Relaxed structures from a DFT study of La in place of Hf paired with a vacancy of O at the 180° domain wall on (100) in polar orthorhombic (Pca21) Hf0.5Zr0.5O2

They can include metastable forms and reference structures, such as a clean host or a free molecule. Learned potentials proposed many of the starting structures, and made any amorphous part.

The defect with the wall at one place (Hf31LaO127Zr32, charge +1), relaxed in r2SCAN+rVV10:
191
Lattice="5.0629 5.039 0 -5.0629 5.039 0 -0.0854 -0.0874 41.9046" pbc="T T T"
Hf -4.929 4.956 0.153
Hf 0.134 4.956 0.153
O -2.958 5.856 0.558
O 2.105 5.856 0.558
O -1.139 3.537 1.246
O -1.139 8.576 1.246
O 1.378 3.587 1.363
O 1.378 8.626 1.363
O -0.507 0.858 1.921
O -0.507 5.897 1.921
Zr -2.397 4.934 2.424
Zr 2.666 4.934 2.424
Hf 0.121 2.6 2.757
Hf 0.121 7.639 2.757
O -3.084 6.669 3.232
O 1.979 6.669 3.232
O -1.143 3.962 3.837
O 3.92 3.962 3.837
O -3.688 3.961 3.989
O 1.375 3.961 3.989
O -0.56 1.597 4.513
O -0.56 6.636 4.513
Zr -2.422 2.576 5.035
Zr -2.422 7.615 5.035
Hf -4.962 4.92 5.371
Hf 0.101 4.92 5.371
O -3.121 5.895 5.876
O 1.942 5.895 5.876
O -1.16 3.551 6.446
O -1.16 8.59 6.446
O 1.356 3.546 6.61
O 1.356 8.585 6.61
O -0.591 0.875 7.129
O -0.592 5.913 7.13
Zr -2.442 4.923 7.651
Zr 2.621 4.923 7.651
Hf 0.082 2.581 7.985
Hf 0.082 7.62 7.985
O -3.15 6.635 8.504
O 1.913 6.635 8.505
O -1.181 3.936 9.063
O 3.883 3.936 9.063
O -3.726 3.945 9.232
O 1.337 3.946 9.233
O -0.613 1.571 9.749
O -0.613 6.61 9.749
Zr -2.464 2.556 10.267
Zr -2.464 7.595 10.267
Hf 0.06 4.902 10.601
Hf 0.061 9.942 10.601
O -3.169 5.88 11.129
O 1.892 5.882 11.131
O -1.199 3.538 11.683
O -1.199 8.577 11.681
O 1.315 3.526 11.853
O 1.316 8.564 11.854
O -0.637 0.862 12.371
O -0.636 5.898 12.373
Zr -2.483 4.907 12.883
Zr 2.579 4.907 12.883
Hf 0.04 2.566 13.219
Hf 0.042 7.6 13.217
O -3.193 6.619 13.749
O 1.87 6.615 13.758
O -1.22 3.916 14.306
O 3.842 3.912 14.298
O -3.766 3.931 14.471
O 1.295 3.939 14.477
O -0.655 1.549 14.998
O -0.652 6.591 15.003
Zr -2.504 2.542 15.5
Zr -2.506 7.577 15.496
Hf 0.023 4.887 15.845
Hf 0.023 9.916 15.828
O -3.206 5.855 16.368
O 1.852 5.875 16.4
O -1.237 3.528 16.921
O -1.236 8.564 16.907
O 1.276 3.496 17.079
O 1.272 8.524 17.09
O -0.672 0.845 17.63
O -0.663 5.881 17.671
Zr -2.529 4.9 18.116
Zr 2.561 4.872 18.107
Hf 0.007 2.541 18.442
Hf 0.019 7.598 18.477
O -3.252 6.598 18.994
O 1.812 6.554 19.107
O -1.252 3.892 19.54
O 3.834 3.885 19.497
O -3.774 3.933 19.64
O 1.294 3.919 19.644
O -0.716 1.611 20.335
O -0.635 6.609 20.453
Zr -2.569 2.575 20.75
Zr 2.524 2.535 20.78
Hf 0.091 4.791 20.974
Hf -4.987 4.932 21.055
O -3.108 5.843 21.559
O 1.623 5.936 21.864
O 3.712 3.752 22.057
O 1.278 8.551 22.146
O 1.186 3.384 22.243
O -1.253 3.937 22.299
O -0.199 0.732 22.97
Zr -2.793 4.882 23.469
Zr 2.668 4.873 23.46
La 0.009 7.32 23.596
Hf -0.157 2.635 23.756
O -2.26 6.678 24.085
O 2.828 6.816 24.117
O 1.153 4.114 24.73
O -3.909 4.047 24.913
O -1.357 3.975 24.941
O 3.699 3.896 24.986
O 0.443 1.675 25.476
O 0.565 6.618 25.652
Zr 2.387 2.576 26.031
Zr -2.656 2.596 26.089
Hf -0.112 4.907 26.418
Hf -0.123 9.952 26.406
O -1.988 5.9 26.816
O 3.091 5.89 26.835
O 1.146 3.534 27.413
O 1.136 8.576 27.471
O -1.381 3.563 27.605
O -1.377 8.597 27.592
O 0.566 0.887 28.096
O 0.533 5.873 28.172
Zr -2.658 4.922 28.69
Zr 2.409 4.914 28.682
Hf -0.124 2.572 29.018
Hf -0.125 7.609 29.015
O -1.972 6.647 29.475
O 3.1 6.639 29.475
O -3.929 3.949 30.06
O 1.136 3.933 30.052
O -1.384 3.937 30.221
O 3.679 3.938 30.219
O 0.552 1.564 30.729
O 0.553 6.615 30.748
Zr -2.657 2.562 31.302
Zr 2.406 2.562 31.301
Hf -0.126 4.909 31.63
Hf -0.126 9.943 31.633
O -1.971 5.872 32.102
O 3.092 5.873 32.104
O 1.126 3.531 32.671
O 1.128 8.569 32.678
O -1.387 3.531 32.837
O -1.387 8.569 32.836
O 0.55 0.862 33.36
O 0.547 5.896 33.366
Zr -2.66 4.9 33.915
Zr 2.401 4.9 33.915
Hf -0.135 2.559 34.248
Hf -0.134 7.598 34.249
O -1.981 6.63 34.722
O 3.082 6.629 34.722
O -3.939 3.923 35.297
O 1.124 3.922 35.295
O -1.392 3.929 35.447
O 3.671 3.929 35.446
O 0.526 1.563 36.002
O 0.526 6.602 36.003
Zr -2.666 2.547 36.527
Zr 2.397 2.547 36.527
Hf -0.142 4.885 36.862
Hf -0.142 9.924 36.862
O -2.018 5.827 37.321
O 3.045 5.827 37.321
O 1.127 3.532 37.919
O 1.127 8.571 37.919
O -1.386 3.487 38.034
O -1.386 8.526 38.033
O 0.433 0.794 38.677
O 0.433 5.832 38.677
Zr -2.66 4.889 39.131
Zr 2.403 4.889 39.13
Hf -0.173 2.56 39.458
Hf -0.173 7.599 39.458
O -2.279 6.747 39.83
O 2.784 6.747 39.83
O -3.847 3.78 40.586
O 1.216 3.78 40.586
O -1.302 4.11 40.6
O 3.76 4.11 40.599
O -0.277 1.674 41.32
O -0.277 6.713 41.32
Zr -2.459 2.53 41.734
Zr -2.459 7.569 41.734

The defect with the wall at one place (Hf31LaO127Zr32, charge +1), relaxed in r2SCAN+rVV10:
191
Lattice="5.0629 5.039 0 -5.0629 5.039 0 -0.0854 -0.0874 41.9046" pbc="T T T"
Hf -4.946 4.934 0.157
Hf 0.117 4.934 0.157
O -2.814 5.78 0.583
O 2.248 5.78 0.583
O -1.22 3.425 1.253
O -1.22 8.464 1.253
O 1.296 3.592 1.361
O 1.296 8.631 1.361
O -0.463 0.796 1.923
O -0.463 5.835 1.923
Zr -2.408 4.903 2.432
Zr 2.655 4.903 2.432
Hf 0.078 2.567 2.762
Hf 0.078 7.606 2.763
O -3.094 6.652 3.225
O 1.969 6.652 3.225
O -1.16 3.938 3.849
O 3.903 3.938 3.849
O -3.711 3.929 3.986
O 1.352 3.929 3.986
O -0.585 1.565 4.511
O -0.585 6.604 4.511
Zr -2.444 2.552 5.035
Zr -2.444 7.591 5.035
Hf 0.086 4.892 5.374
Hf 0.086 9.931 5.374
O -3.136 5.869 5.875
O 1.927 5.869 5.875
O -1.173 3.524 6.448
O -1.173 8.563 6.448
O 1.344 3.523 6.609
O 1.344 8.562 6.61
O -0.6 0.852 7.13
O -0.6 5.891 7.131
Zr -2.45 4.902 7.652
Zr 2.613 4.902 7.652
Hf 0.075 2.559 7.987
Hf 0.075 7.598 7.987
O -3.152 6.617 8.505
O 1.911 6.617 8.505
O -1.182 3.921 9.063
O 3.881 3.921 9.063
O -3.727 3.928 9.231
O 1.335 3.928 9.231
O -0.613 1.555 9.75
O -0.613 6.594 9.75
Zr -2.461 2.544 10.268
Zr -2.462 7.583 10.268
Hf 0.065 4.888 10.601
Hf 0.066 9.928 10.602
O -3.163 5.868 11.129
O 1.898 5.869 11.131
O -1.191 3.526 11.682
O -1.19 8.565 11.681
O 1.325 3.516 11.852
O 1.325 8.554 11.854
O -0.625 0.852 12.371
O -0.625 5.889 12.372
Zr -2.47 4.899 12.883
Zr 2.592 4.898 12.883
Hf 0.055 2.556 13.219
Hf 0.056 7.591 13.217
O -3.176 6.612 13.752
O 1.887 6.609 13.757
O -1.2 3.913 14.302
O 3.863 3.909 14.297
O -3.745 3.923 14.473
O 1.315 3.933 14.475
O -0.636 1.544 14.993
O -0.633 6.587 15.002
Zr -2.479 2.541 15.498
Zr -2.482 7.577 15.5
Hf 0.048 4.887 15.844
Hf 0.048 9.915 15.827
O -3.183 5.858 16.373
O 1.874 5.879 16.396
O -1.209 3.53 16.913
O -1.207 8.563 16.91
O 1.31 3.504 17.079
O 1.302 8.534 17.104
O -0.649 0.848 17.611
O -0.634 5.889 17.667
Zr -2.496 4.899 18.124
Zr 2.591 4.887 18.105
Hf 0.034 2.537 18.432
Hf 0.056 7.6 18.483
O -3.216 6.591 19.005
O 1.845 6.567 19.098
O -1.212 3.899 19.518
O 3.871 3.903 19.504
O 1.331 3.909 19.644
O -3.74 3.93 19.694
O -0.671 1.608 20.276
O -0.65 6.594 20.428
Zr -2.512 2.58 20.786
Zr -2.506 7.578 20.771
Hf 0.129 4.808 20.948
Hf -4.991 4.938 21.078
O -3.138 5.896 21.653
O 1.65 5.982 21.782
O -1.284 8.728 22.064
O -1.195 3.866 22.244
O 1.304 8.603 22.233
O 1.282 3.52 22.282
O -0.537 0.904 22.875
Zr -2.709 4.809 23.51
Zr 2.667 4.883 23.457
La -0.019 7.319 23.648
Hf 0.053 2.635 23.777
O -2.945 6.714 24.159
O 2.22 6.685 24.251
O -1.233 4.023 24.796
O 1.273 4.012 24.91
O 3.801 3.972 24.897
O -3.82 3.922 24.957
O -0.373 1.698 25.587
O -0.553 6.602 25.772
Zr -2.463 2.561 26.09
Zr -2.506 7.575 26.108
Hf 0.028 9.926 26.41
Hf 0.114 4.853 26.458
O -2.957 5.725 26.751
O 2.302 5.743 26.77
O 1.216 3.321 27.548
O -1.306 3.687 27.52
O 1.198 8.372 27.515
O -1.319 8.662 27.54
O 0.112 0.718 28.261
O 0.305 5.745 28.284
Zr -2.738 4.897 28.69
Zr 2.401 4.907 28.717
Hf -0.151 2.57 29.04
Hf -0.131 7.58 29.008
O -2.09 6.673 29.373
O 2.945 6.721 29.414
O -3.946 3.967 30.086
O 1.137 3.966 30.103
O -1.395 3.933 30.2
O 3.676 3.908 30.21
O 0.507 1.596 30.75
O 0.487 6.652 30.775
Zr -2.683 2.575 31.302
Zr 2.388 2.57 31.295
Hf -0.137 4.908 31.625
Hf 4.921 4.903 31.631
O -2.004 5.865 32.069
O 3.063 5.868 32.068
O 1.123 3.528 32.684
O 1.118 8.575 32.686
O -1.395 3.539 32.828
O -1.396 8.578 32.831
O 0.532 0.863 33.355
O 0.534 5.898 33.36
Zr -2.667 4.913 33.908
Zr 2.395 4.911 33.909
Hf -0.133 2.572 34.242
Hf -0.134 7.608 34.244
O -1.981 6.641 34.711
O 3.081 6.641 34.709
O -3.936 3.94 35.293
O 1.127 3.94 35.294
O -1.389 3.943 35.444
O 3.673 3.942 35.446
O 0.542 1.573 35.98
O 0.542 6.612 35.982
Zr -2.661 2.564 36.52
Zr 2.402 2.564 36.521
Hf -0.125 4.903 36.859
Hf -0.125 9.942 36.858
O -1.978 5.869 37.335
O 3.085 5.869 37.334
O 1.134 3.539 37.914
O 1.134 8.578 37.913
O -1.387 3.518 38.041
O -1.387 8.557 38.041
O 0.512 0.836 38.631
O 0.512 5.874 38.632
Zr -2.633 4.901 39.129
Zr 2.43 4.901 39.129
Hf -0.151 2.569 39.463
Hf -0.151 7.608 39.463
O -2.106 6.705 39.917
O 2.957 6.705 39.917
O -3.85 3.85 40.538
O 1.213 3.85 40.538
O -1.307 4.062 40.637
O 3.756 4.062 40.637
O 0.19 1.658 41.276
O 0.189 6.697 41.276
Zr -2.638 2.519 41.737
Zr 2.425 2.519 41.737

The defect with the wall at one place (Hf31LaO127Zr32, charge +1), relaxed in r2SCAN+rVV10:
191
Lattice="5.0629 5.039 0 -5.0629 5.039 0 -0.0854 -0.0874 41.9046" pbc="T T T"
Hf -4.947 4.929 0.157
Hf 0.116 4.929 0.157
O -2.815 5.777 0.582
O 2.248 5.777 0.582
O -1.22 3.423 1.252
O -1.22 8.462 1.252
O 1.296 3.589 1.361
O 1.297 8.628 1.361
O -0.463 0.794 1.923
O -0.463 5.833 1.923
Zr -2.408 4.902 2.432
Zr 2.655 4.903 2.432
Hf 0.078 2.566 2.762
Hf 0.079 7.605 2.762
O -3.092 6.652 3.225
O 1.97 6.652 3.225
O -1.159 3.939 3.848
O 3.904 3.939 3.848
O -3.71 3.93 3.986
O 1.353 3.93 3.986
O -0.584 1.566 4.511
O -0.584 6.605 4.512
Zr -2.442 2.555 5.035
Zr -2.442 7.594 5.035
Hf 0.088 4.895 5.374
Hf 0.088 9.934 5.374
O -3.135 5.873 5.876
O 1.928 5.873 5.876
O -1.171 3.529 6.448
O -1.171 8.568 6.448
O 1.346 3.528 6.61
O 1.346 8.567 6.611
O -0.598 0.858 7.131
O -0.598 5.897 7.131
Zr -2.448 4.909 7.653
Zr 2.615 4.909 7.653
Hf 0.078 2.565 7.987
Hf 0.078 7.604 7.987
O -3.149 6.625 8.506
O 1.914 6.625 8.507
O -1.178 3.929 9.064
O 3.885 3.929 9.064
O -3.724 3.936 9.232
O 1.339 3.936 9.232
O -0.611 1.564 9.751
O -0.611 6.603 9.751
Zr -2.457 2.555 10.269
Zr -2.457 7.593 10.269
Hf 0.07 4.898 10.602
Hf 0.07 9.938 10.603
O -3.16 5.88 11.131
O 1.901 5.881 11.133
O -1.187 3.539 11.683
O -1.186 8.577 11.682
O 1.33 3.528 11.854
O 1.33 8.567 11.856
O -0.621 0.866 12.372
O -0.621 5.902 12.374
Zr -2.465 4.913 12.885
Zr 2.597 4.912 12.885
Hf 0.06 2.569 13.22
Hf 0.061 7.604 13.219
O -3.171 6.626 13.754
O 1.892 6.623 13.76
O -1.194 3.929 14.303
O 3.869 3.925 14.298
O -3.739 3.938 14.476
O 1.32 3.948 14.477
O -0.632 1.56 14.994
O -0.628 6.603 15.003
Zr -2.472 2.559 15.5
Zr -2.476 7.595 15.502
Hf 0.055 4.905 15.845
Hf 0.055 9.932 15.829
O -3.178 5.877 16.376
O 1.878 5.898 16.4
O -1.202 3.55 16.914
O -1.2 8.582 16.912
O 1.318 3.523 17.081
O 1.309 8.553 17.109
O -0.643 0.869 17.61
O -0.628 5.91 17.669
Zr -2.489 4.919 18.127
Zr 2.599 4.908 18.106
Hf 0.041 2.557 18.431
Hf 0.064 7.62 18.488
O -3.211 6.609 19.009
O 1.854 6.588 19.104
O -1.203 3.921 19.519
O 3.88 3.926 19.506
O 1.339 3.93 19.647
O -3.73 3.951 19.703
O -0.662 1.631 20.269
O -0.647 6.615 20.428
Zr -2.498 2.603 20.79
Zr 2.562 2.561 20.772
Hf 0.137 4.831 20.949
Hf -4.984 4.966 21.082
O -3.133 5.928 21.669
O 1.648 6.013 21.789
O -1.274 8.747 22.064
O -1.184 3.898 22.247
O 1.323 8.638 22.243
O 1.291 3.545 22.29
O -0.561 0.94 22.855
Zr -2.695 4.832 23.526
Zr 2.664 4.899 23.459
La -0.002 7.345 23.629
Hf 0.06 2.646 23.79
O -3.002 6.717 24.187
O 2.199 6.671 24.277
O -1.221 4.043 24.801
O 1.281 4.005 24.94
O 3.818 4.031 24.909
O -3.788 3.921 24.989
O -0.449 1.678 25.565
O -0.642 6.595 25.675
Zr -2.451 2.562 26.107
Zr 2.578 2.591 26.111
Hf -5.019 4.914 26.439
Hf 0.058 4.9 26.47
O -3.12 5.849 26.858
O 1.951 5.857 26.87
O -1.212 3.557 27.477
O -1.22 8.59 27.499
O 1.304 3.521 27.595
O 1.296 8.562 27.576
O -0.528 0.832 28.223
O -0.497 5.837 28.281
Zr -2.493 4.926 28.708
Zr 2.573 4.921 28.723
Hf 0.089 2.589 29.041
Hf 0.094 7.628 29.032
O -2.877 6.782 29.383
O 2.193 6.784 29.383
O -1.308 3.809 30.144
O 3.757 3.812 30.148
O -3.854 4.147 30.153
O 1.21 4.142 30.162
O 0.189 1.704 30.877
O 0.201 6.754 30.886
Zr -2.697 2.568 31.316
Zr 2.367 2.569 31.318
Hf -0.143 4.91 31.636
Hf 4.921 4.903 31.64
O -2.111 5.807 32.013
O 2.951 5.806 32.015
O 1.126 3.493 32.713
O 1.128 8.533 32.715
O -1.391 3.543 32.823
O -1.391 8.58 32.824
O 0.493 0.819 33.384
O 0.491 5.856 33.387
Zr -2.678 4.893 33.91
Zr 2.383 4.893 33.91
Hf -0.141 2.559 34.242
Hf -0.14 7.597 34.244
O -2.005 6.638 34.688
O 3.057 6.638 34.688
O -3.941 3.931 35.304
O 1.121 3.93 35.304
O -1.394 3.929 35.443
O 3.669 3.929 35.443
O 0.528 1.567 35.986
O 0.528 6.606 35.987
Zr -2.668 2.553 36.519
Zr 2.395 2.553 36.518
Hf -0.13 4.89 36.859
Hf -0.129 9.929 36.858
O -1.987 5.855 37.327
O 3.076 5.855 37.327
O 1.131 3.528 37.917
O 1.132 8.567 37.917
O -1.39 3.508 38.04
O -1.39 8.547 38.039
O 0.505 0.824 38.632
O 0.505 5.863 38.633
Zr -2.636 4.893 39.128
Zr 2.427 4.892 39.127
Hf -0.153 2.561 39.462
Hf -0.153 7.6 39.462
O -2.11 6.698 39.915
O 2.953 6.698 39.915
O -3.852 3.844 40.539
O 1.211 3.844 40.538
O -1.309 4.055 40.636
O 3.754 4.055 40.636
O 0.185 1.652 41.276
O 0.185 6.691 41.276
Zr -2.638 2.515 41.736
Zr 2.425 2.515 41.736
